Relaxed structures from a DFT study of As on Si's site next to interstitial O in SiC (P63mc)

They can include metastable forms and reference structures, such as a clean host or a free molecule. Learned potentials proposed many of the starting structures, and made any amorphous part.

A periodic cell (AsC80OSi79, charge +1), relaxed in HSE06:
161
Lattice="-6.1457 10.6446 0 7.6821 -2.6612 -10.0564 -12.2914 -5.3223 0" pbc="T T T"
Si 0.006 -5.309 -10.052
Si -7.693 2.665 -10.05
Si -6.151 -0.003 -10.043
Si -3.069 -0.008 -10.036
Si 0.005 0 -10.045
Si -4.615 2.665 -10.031
Si -1.528 2.662 -10.036
Si 1.547 2.663 -10.043
Si -3.069 5.328 -10.043
Si 0.006 5.327 -10.046
C -2.997 -5.279 -8.371
C -6.167 -5.318 -8.253
C -10.763 2.639 -8.255
C -7.679 -2.665 -8.173
C -4.607 -2.671 -8.169
C -1.529 -2.662 -8.17
C 1.54 -2.659 -8.172
C 4.61 -2.662 -8.177
C -9.221 0.007 -8.171
C -6.15 -0.001 -8.163
C -3.075 -0.005 -8.159
C 0.003 0 -8.164
C 3.076 0 -8.177
C -7.693 2.669 -8.164
C -4.616 2.663 -8.156
C -1.537 2.662 -8.158
C 1.542 2.661 -8.162
C -6.142 5.33 -8.168
C -3.072 5.326 -8.163
C 0.002 5.331 -8.164
Si -4.566 -6.191 -7.982
Si -6.14 -3.56 -7.579
Si -3.063 -3.572 -7.566
Si 4.612 -0.892 -7.584
Si -9.231 1.788 -7.55
Si -7.697 4.455 -7.562
Si 0.003 7.106 -7.553
Si 0.004 -3.546 -7.538
Si -7.686 -0.886 -7.546
Si -4.612 -0.893 -7.54
Si -1.536 -0.892 -7.54
Si 1.536 -0.888 -7.546
Si -6.156 1.777 -7.535
Si -3.077 1.772 -7.536
Si 0 1.774 -7.54
Si 3.074 1.773 -7.547
Si -4.613 4.44 -7.536
Si -1.536 4.438 -7.539
Si 1.536 4.438 -7.544
Si -3.075 7.097 -7.545
O -10.303 4.706 -6.46
C -7.716 -6.224 -5.664
C -9.219 -3.55 -5.655
C -6.143 -3.543 -5.662
C -10.757 -0.885 -5.655
C -7.687 -0.886 -5.654
C -1.543 -0.894 -5.651
C 1.531 -0.89 -5.656
C -12.293 1.773 -5.651
C -9.241 1.791 -5.651
C -0.004 1.772 -5.653
C -1.542 4.434 -5.651
C -3.075 7.098 -5.654
C -3.07 -3.571 -5.643
C -4.619 -0.896 -5.65
C -6.161 1.775 -5.647
C -3.083 1.77 -5.65
C -4.615 4.437 -5.647
C -7.698 4.451 -5.64
C -6.143 7.098 -5.647
C -10.758 4.396 -5.206
Si -4.582 -2.659 -5.022
Si -1.533 -2.665 -5.025
Si -7.701 -2.649 -5.03
Si -9.225 0.007 -5.036
Si -6.15 0.002 -5.027
Si -3.078 -0.004 -5.033
Si -0.009 -0.003 -5.039
Si 3.038 0.008 -5.028
Si -7.693 2.674 -5.025
Si -4.619 2.66 -5.031
Si -1.544 2.657 -5.039
Si 1.53 2.663 -5.039
Si -6.146 5.326 -5.02
Si -3.077 5.321 -5.032
Si -0.006 5.313 -5.034
Si -4.61 7.982 -5.029
Si -1.543 7.955 -5.02
As -6.216 -5.305 -4.912
Si -10.773 2.567 -4.907
Si -9.164 5.351 -4.881
C -10.749 -2.658 -3.158
C -7.671 -2.667 -3.154
C -9.217 0.012 -3.156
C -3.079 -0.006 -3.151
C -0.002 -0.003 -3.159
C -1.543 2.659 -3.159
C -9.214 -5.324 -3.149
C -4.606 -2.669 -3.138
C -12.289 0.003 -3.15
C -6.148 -0.002 -3.144
C -10.758 2.632 -3.053
C -13.825 2.662 -3.137
C -7.687 2.667 -3.138
C -4.617 2.66 -3.149
C -6.138 5.327 -3.131
C -3.07 5.326 -3.15
C -7.678 7.982 -3.139
C -4.602 7.983 -3.147
C -12.318 5.332 -3.02
C -9.17 5.347 -3.026
Si -9.2 -1.759 -2.551
Si -10.758 -4.438 -2.542
Si -7.72 -4.413 -2.46
Si -12.297 -1.773 -2.545
Si -6.14 -1.772 -2.511
Si -3.064 -1.775 -2.511
Si -13.826 0.88 -2.512
Si -10.752 0.86 -2.475
Si -7.68 0.892 -2.513
Si -4.61 0.887 -2.518
Si -1.542 0.883 -2.54
Si -15.366 3.547 -2.509
Si -12.299 3.515 -2.455
Si -9.206 3.548 -2.467
Si -6.146 3.552 -2.51
Si -3.082 3.551 -2.536
Si -10.724 6.226 -2.456
Si -7.646 6.227 -2.456
Si -4.602 6.21 -2.512
Si -6.141 8.865 -2.531
C -10.75 -4.438 -0.664
C -12.292 -1.771 -0.664
C -9.173 -1.749 -0.687
C -1.54 0.883 -0.654
C -3.089 3.559 -0.653
C -6.136 -1.774 -0.622
C -13.823 0.887 -0.621
C -10.75 0.873 -0.598
C -7.676 0.894 -0.622
C -4.607 0.888 -0.627
C -12.293 3.547 -0.588
C -9.216 3.545 -0.589
C -15.361 3.552 -0.619
C -6.147 3.553 -0.618
C -13.838 6.218 -0.592
C -10.756 6.212 -0.587
C -7.665 6.218 -0.581
C -4.603 6.212 -0.62
C -9.214 8.867 -0.62
C -6.141 8.853 -0.649
Si -10.703 -2.632 -0.133
Si 0 -0.026 -0.078
Si -1.56 2.672 -0.083
Si -12.289 -0.009 -0.002
Si -9.205 0 0
Si -6.143 0.002 -0.002
Si -3.073 -0.002 -0.013
Si -4.613 2.662 -0.011
Si -3.072 5.324 -0.008
Si -4.607 7.984 -0.002

A periodic cell (AsC80OSi79, charge -1), relaxed in HSE06:
161
Lattice="-6.1457 10.6446 0 7.6821 -2.6612 -10.0564 -12.2914 -5.3223 0" pbc="T T T"
Si -1.539 -2.663 -10.052
Si -6.151 -0.003 -10.051
Si -3.067 0.001 -10.053
Si 0.004 0.001 -10.053
Si -7.687 2.665 -10.05
Si -3.07 5.323 -10.052
Si 3.066 5.321 -10.055
Si -3.081 -5.326 -10.036
Si -0.003 -5.318 -10.049
Si 3.077 -0.004 -10.046
Si -4.608 2.66 -10.049
Si -1.527 2.665 -10.049
Si 1.539 2.661 -10.049
Si 0.002 5.333 -10.036
C -6.147 -5.177 -8.268
C 4.484 -2.735 -8.268
C -10.635 2.589 -8.263
C -3.093 -5.332 -8.16
C -1.549 -2.661 -8.168
C 1.504 -2.662 -8.173
C -7.696 -2.641 -8.173
C -4.596 -2.632 -8.171
C -9.21 -0.017 -8.171
C -6.144 0.001 -8.168
C -3.067 0.011 -8.17
C 0.002 0 -8.169
C 3.089 -0.011 -8.168
C -7.654 2.662 -8.168
C -4.604 2.654 -8.169
C -1.531 2.667 -8.168
C 1.54 2.663 -8.166
C -6.152 5.32 -8.167
C -3.089 5.297 -8.171
C -0.001 5.347 -8.161
Si -4.717 -6.277 -7.551
Si -6.148 -3.505 -7.597
Si 4.71 -0.955 -7.554
Si -9.189 1.757 -7.569
Si -3.109 7.077 -7.572
Si -3.084 -3.566 -7.547
Si -0.015 -3.547 -7.546
Si -7.689 -0.887 -7.547
Si -4.601 -0.874 -7.546
Si -1.534 -0.887 -7.545
Si 1.553 -0.884 -7.549
Si -6.138 1.775 -7.543
Si -3.063 1.781 -7.543
Si 0.004 1.776 -7.546
Si 3.075 1.755 -7.549
Si -7.704 4.439 -7.544
Si -4.616 4.427 -7.544
Si 1.521 4.45 -7.545
Si -1.522 4.453 -7.544
Si -0.002 7.223 -7.523
O -12.295 3.564 -7.023
C -6.148 -3.514 -5.669
C -7.683 -0.886 -5.653
C -4.612 -0.882 -5.653
C -1.54 -0.882 -5.653
C -9.211 1.771 -5.66
C -6.146 1.774 -5.652
C -3.076 1.772 -5.653
C -0.002 1.775 -5.653
C -4.61 4.434 -5.654
C -6.149 7.097 -5.653
C -3.083 7.092 -5.666
C -7.779 -6.192 -5.603
C -9.226 -3.543 -5.648
C -3.068 -3.537 -5.648
C -10.754 -0.893 -5.648
C 1.524 -0.886 -5.649
C -12.294 1.699 -5.591
C -7.674 4.438 -5.645
C -1.542 4.424 -5.648
C -10.662 4.455 -5.601
As -6.148 -5.333 -5.028
Si -1.532 -2.654 -5.034
Si -7.704 -2.648 -5.027
Si -4.593 -2.647 -5.029
Si -9.224 0.002 -5.034
Si -6.15 0.003 -5.032
Si -3.074 0.003 -5.03
Si -0.007 0.003 -5.03
Si 3.024 0.025 -4.994
Si -10.757 2.634 -5.025
Si -7.684 2.662 -5.031
Si -4.611 2.662 -5.034
Si -1.54 2.658 -5.03
Si 1.533 2.666 -5.034
Si -6.139 5.324 -5.03
Si -3.071 5.322 -5.038
Si -0.002 5.289 -5.002
Si -9.171 5.351 -4.991
Si -4.608 7.983 -5.036
Si -1.538 7.955 -5.026
C -10.756 -2.661 -3.15
C -4.614 2.662 -3.156
C -3.073 5.324 -3.151
C -7.68 7.983 -3.153
C -9.234 -5.315 -3.118
C -7.685 -2.661 -3.142
C -4.613 -2.663 -3.148
C -12.292 -0.016 -3.121
C -9.22 -0.001 -3.144
C -6.152 -0.002 -3.149
C -3.078 -0.002 -3.148
C -0.003 0.001 -3.145
C -13.834 2.657 -3.133
C -10.75 2.659 -3.132
C -7.682 2.662 -3.143
C -1.539 2.658 -3.145
C -12.292 5.327 -3.1
C -9.2 5.334 -3.114
C -6.142 5.324 -3.143
C -4.608 7.983 -3.15
Si -10.764 -4.426 -2.504
Si -7.705 -4.424 -2.492
Si -12.288 -1.78 -2.508
Si -9.226 -1.773 -2.509
Si -6.147 -1.772 -2.511
Si -3.068 -1.778 -2.52
Si -13.828 0.878 -2.508
Si -10.757 0.88 -2.507
Si -7.686 0.888 -2.513
Si -4.616 0.891 -2.522
Si -1.54 0.886 -2.507
Si -15.37 3.548 -2.506
Si -12.292 3.522 -2.499
Si -9.213 3.549 -2.504
Si -6.144 3.549 -2.512
Si -3.079 3.549 -2.524
Si -10.732 6.22 -2.493
Si -7.667 6.218 -2.495
Si -4.606 6.21 -2.515
Si -6.145 8.867 -2.521
C -10.748 -4.425 -0.634
C -12.28 -1.77 -0.636
C -9.221 -1.775 -0.62
C -6.146 -1.775 -0.622
C -13.829 0.885 -0.618
C -10.753 0.89 -0.619
C -7.687 0.888 -0.624
C -4.624 0.893 -0.648
C -1.539 0.886 -0.622
C -15.366 3.549 -0.616
C -12.292 3.547 -0.616
C -6.145 3.549 -0.623
C -9.215 3.551 -0.616
C -3.086 3.555 -0.648
C -13.824 6.21 -0.614
C -10.754 6.206 -0.616
C -7.674 6.215 -0.612
C -4.609 6.21 -0.627
C -9.219 8.854 -0.646
C -6.145 8.858 -0.646
Si -12.288 -0.002 -0.001
Si -6.148 0.005 -0.001
Si -3.099 -0.015 -0.026
Si -1.539 2.687 -0.027
Si -3.079 5.319 -0.003
Si -6.127 10.63 -0.021

A periodic cell (AsC80OSi79, charge +1), relaxed in DD-r2SCAN (15.1% exact exchange):
161
Lattice="-6.1389 10.6329 0 7.6736 -2.6582 -10.0476 -12.2778 -5.3164 0" pbc="T T T"
Si 0.006 -5.303 -10.044
Si -6.145 -0.003 -10.034
Si -3.067 -0.008 -10.027
Si 0.005 0 -10.037
Si -7.685 2.662 -10.042
Si -4.61 2.662 -10.023
Si -1.527 2.659 -10.027
Si 1.544 2.66 -10.035
Si -3.067 5.323 -10.034
Si 0.006 5.321 -10.038
C -2.995 -5.273 -8.362
C -6.159 -5.313 -8.244
C -7.67 -2.662 -8.166
C -4.603 -2.668 -8.162
C -1.528 -2.659 -8.163
C 1.537 -2.656 -8.166
C 4.604 -2.659 -8.17
C -9.211 0.007 -8.164
C -6.143 -0.001 -8.156
C -3.072 -0.005 -8.152
C 0.002 0 -8.158
C 3.072 0 -8.17
C -10.751 2.638 -8.246
C -7.685 2.666 -8.158
C -1.536 2.659 -8.151
C 1.539 2.658 -8.156
C -6.135 5.325 -8.162
C -3.069 5.32 -8.156
C 0.002 5.326 -8.157
C -4.611 2.66 -8.15
Si -4.56 -6.183 -7.969
Si -6.133 -3.557 -7.573
Si -3.06 -3.567 -7.561
Si 4.607 -0.89 -7.578
Si -7.688 4.45 -7.557
Si 0.003 -3.541 -7.531
Si -7.678 -0.884 -7.539
Si -4.608 -0.891 -7.533
Si -1.535 -0.89 -7.534
Si 1.534 -0.887 -7.54
Si -9.222 1.787 -7.543
Si -6.15 1.775 -7.529
Si -3.075 1.771 -7.529
Si 0 1.772 -7.533
Si 3.07 1.771 -7.54
Si -4.608 4.435 -7.53
Si -1.535 4.434 -7.532
Si 1.534 4.433 -7.537
Si -3.072 7.09 -7.538
Si 0.002 7.099 -7.547
O -10.292 4.702 -6.451
C -7.709 -6.218 -5.659
C -9.21 -3.546 -5.651
C -6.136 -3.539 -5.657
C -10.746 -0.884 -5.65
C 1.528 -0.889 -5.651
C -3.067 -3.567 -5.639
C -7.679 -0.885 -5.649
C -4.615 -0.895 -5.645
C -1.542 -0.892 -5.647
C -12.281 1.771 -5.646
C -9.232 1.789 -5.645
C -6.155 1.773 -5.643
C -3.081 1.768 -5.645
C -0.005 1.771 -5.649
C -7.691 4.446 -5.636
C -4.611 4.432 -5.642
C -1.541 4.429 -5.647
C -6.137 7.09 -5.642
C -3.072 7.09 -5.649
C -10.75 4.39 -5.196
Si -4.577 -2.657 -5.017
Si -1.532 -2.662 -5.021
Si -7.694 -2.646 -5.025
Si -9.216 0.006 -5.031
Si -6.144 0.002 -5.023
Si -3.076 -0.004 -5.029
Si -0.01 -0.002 -5.035
Si 3.034 0.009 -5.023
Si -7.685 2.671 -5.021
Si -4.615 2.658 -5.027
Si -1.543 2.654 -5.034
Si 1.528 2.66 -5.034
Si -6.14 5.321 -5.016
Si -3.074 5.315 -5.027
Si -0.007 5.306 -5.03
Si -1.543 7.946 -5.016
Si -4.606 7.973 -5.025
As -6.211 -5.299 -4.907
Si -10.763 2.563 -4.903
Si -9.157 5.344 -4.883
C -10.738 -2.655 -3.156
C -7.664 -2.664 -3.151
C -9.207 0.011 -3.153
C -0.003 -0.003 -3.157
C -1.542 2.656 -3.157
C -9.205 -5.318 -3.147
C -4.601 -2.666 -3.136
C -12.277 0.003 -3.147
C -6.141 -0.001 -3.142
C -3.076 -0.006 -3.149
C -10.747 2.628 -3.052
C -13.811 2.659 -3.135
C -7.679 2.665 -3.135
C -4.613 2.657 -3.146
C -6.132 5.322 -3.129
C -3.068 5.32 -3.147
C -7.67 7.973 -3.137
C -4.598 7.974 -3.145
C -12.305 5.326 -3.017
C -9.161 5.341 -3.027
Si -10.747 -4.433 -2.539
Si -7.713 -4.408 -2.458
Si -12.284 -1.771 -2.542
Si -9.191 -1.757 -2.547
Si -6.134 -1.77 -2.509
Si -3.062 -1.772 -2.509
Si -13.812 0.878 -2.51
Si -10.742 0.86 -2.473
Si -7.672 0.891 -2.511
Si -4.606 0.886 -2.516
Si -1.541 0.882 -2.538
Si -15.35 3.543 -2.507
Si -12.286 3.511 -2.453
Si -9.197 3.544 -2.466
Si -6.14 3.548 -2.508
Si -3.079 3.547 -2.534
Si -10.712 6.219 -2.454
Si -7.639 6.219 -2.456
Si -4.598 6.203 -2.51
Si -6.135 8.856 -2.528
C -10.739 -4.433 -0.664
C -12.279 -1.769 -0.664
C -9.165 -1.747 -0.686
C -1.539 0.882 -0.654
C -3.085 3.554 -0.652
C -6.13 -1.772 -0.622
C -13.808 0.886 -0.621
C -10.739 0.872 -0.598
C -7.668 0.893 -0.622
C -4.603 0.887 -0.627
C -15.345 3.548 -0.619
C -12.28 3.543 -0.588
C -9.207 3.542 -0.59
C -6.14 3.549 -0.618
C -13.823 6.211 -0.593
C -10.744 6.205 -0.588
C -7.657 6.211 -0.582
C -4.598 6.206 -0.62
C -6.135 8.844 -0.648
C -9.204 8.858 -0.62
Si -10.692 -2.629 -0.131
Si -0.001 -0.026 -0.076
Si -1.558 2.669 -0.082
Si -12.277 -0.009 -0.003
Si -9.195 0 0
Si -6.137 0.002 -0.002
Si -3.07 -0.001 -0.013
Si -4.609 2.66 -0.011
Si -3.069 5.319 -0.008
Si -4.602 7.975 -0.002

A periodic cell (AsC80OSi79, charge -1), relaxed in DD-r2SCAN (15.1% exact exchange):
161
Lattice="-6.1389 10.6329 0 7.6736 -2.6582 -10.0476 -12.2778 -5.3164 0" pbc="T T T"
Si -3.078 -5.32 -10.028
Si -0.003 -5.312 -10.04
Si -1.537 -2.66 -10.043
Si -6.144 -0.004 -10.042
Si -3.064 0 -10.043
Si 0.004 0 -10.044
Si 3.073 -0.004 -10.038
Si -7.678 2.661 -10.041
Si -4.603 2.657 -10.04
Si -1.525 2.661 -10.04
Si 1.537 2.658 -10.04
Si -3.067 5.316 -10.043
Si 0.002 5.326 -10.028
Si 3.063 5.314 -10.046
C -6.14 -5.169 -8.263
C 4.476 -2.734 -8.263
C -10.621 2.584 -8.257
C -3.089 -5.326 -8.154
C -1.547 -2.659 -8.161
C 1.502 -2.659 -8.166
C -7.688 -2.639 -8.166
C -4.591 -2.629 -8.164
C -9.199 -0.018 -8.164
C -6.137 0 -8.161
C -3.063 0.01 -8.163
C 0.001 -0.001 -8.162
C 3.085 -0.011 -8.161
C -7.646 2.659 -8.161
C -4.599 2.65 -8.162
C -1.53 2.663 -8.161
C 1.538 2.659 -8.159
C -6.145 5.314 -8.16
C -3.086 5.29 -8.164
C -0.001 5.339 -8.155
Si -6.141 -3.502 -7.591
Si -9.179 1.754 -7.562
Si -3.106 7.068 -7.566
Si -4.714 -6.271 -7.546
Si -3.08 -3.562 -7.54
Si -0.015 -3.544 -7.539
Si 4.707 -0.955 -7.548
Si -7.681 -0.887 -7.541
Si -4.596 -0.874 -7.539
Si -1.533 -0.886 -7.538
Si 1.551 -0.883 -7.542
Si -6.131 1.772 -7.536
Si -3.06 1.779 -7.536
Si 0.004 1.774 -7.539
Si 3.072 1.753 -7.542
Si -7.695 4.434 -7.538
Si -4.611 4.422 -7.538
Si -1.52 4.447 -7.538
Si 1.52 4.444 -7.539
Si -0.002 7.217 -7.517
O -12.281 3.559 -7.029
C -6.141 -3.509 -5.664
C -9.201 1.768 -5.655
C -3.08 7.083 -5.66
C -7.77 -6.187 -5.598
C -9.215 -3.54 -5.643
C -3.065 -3.534 -5.642
C -10.743 -0.893 -5.643
C -7.675 -0.886 -5.648
C -4.607 -0.882 -5.648
C -1.538 -0.882 -5.648
C 1.523 -0.885 -5.644
C -12.28 1.699 -5.585
C -6.139 1.771 -5.647
C -3.072 1.77 -5.647
C -0.002 1.772 -5.648
C -10.651 4.448 -5.596
C -7.666 4.432 -5.64
C -4.606 4.428 -5.649
C -1.54 4.419 -5.643
C -6.142 7.089 -5.648
As -6.141 -5.327 -5.021
Si -1.53 -2.652 -5.029
Si -7.696 -2.645 -5.022
Si -4.587 -2.644 -5.024
Si -9.214 0.001 -5.029
Si -6.143 0.002 -5.027
Si -3.07 0.003 -5.025
Si -0.006 0.003 -5.025
Si 3.022 0.024 -4.99
Si -10.744 2.63 -5.017
Si -7.676 2.658 -5.027
Si -4.606 2.658 -5.029
Si -1.538 2.655 -5.025
Si 1.532 2.662 -5.029
Si -9.162 5.344 -4.987
Si -6.133 5.317 -5.025
Si -3.068 5.315 -5.033
Si -0.002 5.285 -4.998
Si -1.537 7.945 -5.019
Si -4.603 7.973 -5.031
C -4.609 2.658 -3.153
C -7.671 7.974 -3.151
C -9.223 -5.309 -3.116
C -10.744 -2.659 -3.148
C -7.676 -2.659 -3.139
C -4.608 -2.661 -3.145
C -12.279 -0.017 -3.119
C -9.21 -0.001 -3.141
C -6.145 -0.002 -3.146
C -3.074 -0.002 -3.145
C -0.003 0.001 -3.142
C -13.819 2.653 -3.129
C -10.738 2.655 -3.128
C -7.674 2.659 -3.14
C -1.537 2.655 -3.142
C -12.279 5.321 -3.095
C -9.19 5.327 -3.111
C -6.136 5.317 -3.14
C -3.07 5.317 -3.148
C -4.602 7.973 -3.147
Si -10.751 -4.422 -2.502
Si -7.697 -4.419 -2.489
Si -12.274 -1.779 -2.506
Si -9.216 -1.771 -2.507
Si -6.14 -1.77 -2.508
Si -3.064 -1.777 -2.517
Si -13.813 0.876 -2.505
Si -10.745 0.878 -2.504
Si -7.677 0.886 -2.511
Si -4.611 0.89 -2.52
Si -1.538 0.884 -2.505
Si -15.353 3.543 -2.503
Si -12.279 3.517 -2.496
Si -9.202 3.545 -2.502
Si -6.137 3.545 -2.509
Si -3.076 3.544 -2.522
Si -10.719 6.213 -2.49
Si -7.658 6.211 -2.493
Si -4.601 6.202 -2.513
Si -6.138 8.857 -2.518
C -10.735 -4.421 -0.634
C -12.266 -1.769 -0.636
C -9.21 -1.773 -0.62
C -6.139 -1.773 -0.621
C -13.814 0.883 -0.617
C -10.741 0.889 -0.619
C -7.679 0.886 -0.624
C -4.619 0.892 -0.648
C -1.537 0.884 -0.621
C -15.349 3.545 -0.615
C -12.278 3.543 -0.615
C -9.205 3.546 -0.616
C -6.138 3.545 -0.622
C -3.083 3.551 -0.648
C -13.809 6.203 -0.614
C -10.742 6.199 -0.615
C -7.666 6.207 -0.612
C -4.604 6.203 -0.626
C -9.209 8.843 -0.646
C -6.138 8.847 -0.646
Si -12.275 -0.003 -0.001
Si -6.142 0.004 -0.001
Si -3.096 -0.016 -0.025
Si -1.538 2.684 -0.027
Si -3.076 5.313 -0.003
Si -6.119 10.617 -0.02

A periodic cell (AsC80OSi79, charge +1), relaxed in r2SCAN:
161
Lattice="-6.1558 10.6621 0 7.6947 -2.6655 -10.0771 -12.3115 -5.3311 0" pbc="T T T"
Si 0.006 -5.317 -10.073
Si -6.162 -0.003 -10.063
Si -3.075 -0.008 -10.056
Si 0.005 0 -10.066
Si -7.706 2.669 -10.072
Si -4.623 2.669 -10.052
Si -1.531 2.667 -10.056
Si 1.549 2.668 -10.064
Si -3.075 5.337 -10.064
Si 0.006 5.335 -10.067
C -3.004 -5.288 -8.387
C -6.177 -5.327 -8.269
C -10.781 2.644 -8.271
C -7.692 -2.669 -8.191
C -4.616 -2.675 -8.187
C -1.532 -2.666 -8.188
C 1.542 -2.663 -8.19
C 4.617 -2.666 -8.195
C -9.237 0.008 -8.188
C -6.16 -0.001 -8.18
C -3.081 -0.005 -8.176
C 0.002 0 -8.182
C 3.08 0.001 -8.195
C -7.707 2.673 -8.182
C -4.624 2.667 -8.174
C -1.54 2.667 -8.175
C 1.544 2.665 -8.18
C -6.152 5.339 -8.186
C -3.077 5.335 -8.18
C 0.002 5.34 -8.181
Si -4.575 -6.202 -7.995
Si -6.15 -3.566 -7.596
Si -3.069 -3.577 -7.583
Si 0.003 -3.551 -7.554
Si -7.7 -0.887 -7.561
Si -4.621 -0.894 -7.555
Si -1.539 -0.893 -7.556
Si 1.538 -0.889 -7.562
Si 4.618 -0.893 -7.601
Si -9.247 1.792 -7.565
Si -6.167 1.78 -7.551
Si -3.083 1.775 -7.552
Si 0 1.777 -7.556
Si 3.078 1.776 -7.563
Si -4.621 4.447 -7.552
Si -1.539 4.446 -7.554
Si 1.538 4.445 -7.559
Si -7.709 4.462 -7.579
Si -3.08 7.109 -7.56
Si 0.002 7.118 -7.569
O -10.319 4.713 -6.472
C -7.734 -6.237 -5.677
C -9.235 -3.556 -5.668
C -3.075 -3.576 -5.655
C -6.153 -3.545 -5.675
C -10.776 -0.887 -5.667
C -7.7 -0.887 -5.666
C -4.627 -0.897 -5.662
C -1.546 -0.895 -5.664
C 1.532 -0.891 -5.668
C -12.315 1.775 -5.663
C -9.257 1.794 -5.662
C -6.172 1.778 -5.659
C -3.089 1.773 -5.662
C -0.005 1.775 -5.666
C -4.624 4.444 -5.659
C -1.545 4.441 -5.663
C -7.711 4.459 -5.652
C -6.154 7.11 -5.659
C -3.081 7.109 -5.666
C -10.776 4.4 -5.21
Si -7.716 -2.653 -5.039
Si -4.589 -2.663 -5.031
Si -1.536 -2.669 -5.035
Si -9.241 0.006 -5.046
Si -6.161 0.002 -5.037
Si -3.084 -0.004 -5.043
Si -0.01 -0.002 -5.049
Si 3.041 0.009 -5.038
Si -7.706 2.678 -5.035
Si -4.627 2.665 -5.041
Si -1.548 2.662 -5.049
Si 1.532 2.668 -5.049
Si -6.157 5.335 -5.03
Si -3.083 5.329 -5.042
Si -0.007 5.321 -5.044
Si -4.618 7.995 -5.039
Si -1.547 7.967 -5.03
As -6.229 -5.314 -4.921
Si -10.792 2.569 -4.917
Si -9.18 5.36 -4.894
C -9.23 -5.332 -3.156
C -10.768 -2.662 -3.166
C -7.685 -2.671 -3.161
C -12.311 0.003 -3.157
C -9.233 0.011 -3.163
C -6.158 -0.001 -3.151
C -3.085 -0.006 -3.158
C -0.003 -0.003 -3.166
C -4.625 2.664 -3.156
C -1.547 2.664 -3.166
C -3.076 5.335 -3.157
C -4.611 7.996 -3.154
C -4.614 -2.673 -3.145
C -10.776 2.635 -3.061
C -13.849 2.666 -3.144
C -7.7 2.672 -3.145
C -6.149 5.336 -3.138
C -7.691 7.995 -3.146
C -12.339 5.34 -3.023
C -9.186 5.356 -3.035
Si -9.217 -1.762 -2.554
Si -10.777 -4.445 -2.547
Si -7.734 -4.42 -2.465
Si -12.318 -1.776 -2.55
Si -6.151 -1.774 -2.517
Si -3.07 -1.777 -2.516
Si -13.85 0.881 -2.517
Si -10.771 0.862 -2.481
Si -7.693 0.893 -2.519
Si -4.619 0.888 -2.524
Si -1.545 0.885 -2.546
Si -12.32 3.52 -2.46
Si -15.392 3.553 -2.514
Si -9.222 3.554 -2.472
Si -6.156 3.558 -2.515
Si -3.088 3.557 -2.542
Si -10.741 6.237 -2.461
Si -7.66 6.236 -2.462
Si -4.61 6.22 -2.517
Si -6.152 8.88 -2.536
C -10.769 -4.445 -0.666
C -12.312 -1.773 -0.667
C -9.19 -1.752 -0.688
C -1.544 0.885 -0.657
C -3.094 3.564 -0.655
C -6.152 8.869 -0.65
C -6.147 -1.776 -0.624
C -13.846 0.889 -0.623
C -10.769 0.874 -0.6
C -7.69 0.895 -0.624
C -4.616 0.889 -0.629
C -15.387 3.558 -0.621
C -12.314 3.553 -0.59
C -9.232 3.551 -0.591
C -6.157 3.559 -0.62
C -13.861 6.229 -0.594
C -10.774 6.222 -0.589
C -7.678 6.228 -0.583
C -4.611 6.223 -0.622
C -9.23 8.882 -0.622
Si -10.722 -2.636 -0.131
Si -0.001 -0.026 -0.076
Si -1.562 2.676 -0.082
Si -12.31 -0.009 -0.003
Si -9.221 0 0
Si -6.154 0.002 -0.002
Si -3.079 -0.002 -0.014
Si -4.621 2.667 -0.012
Si -3.078 5.333 -0.008
Si -4.615 7.997 -0.002
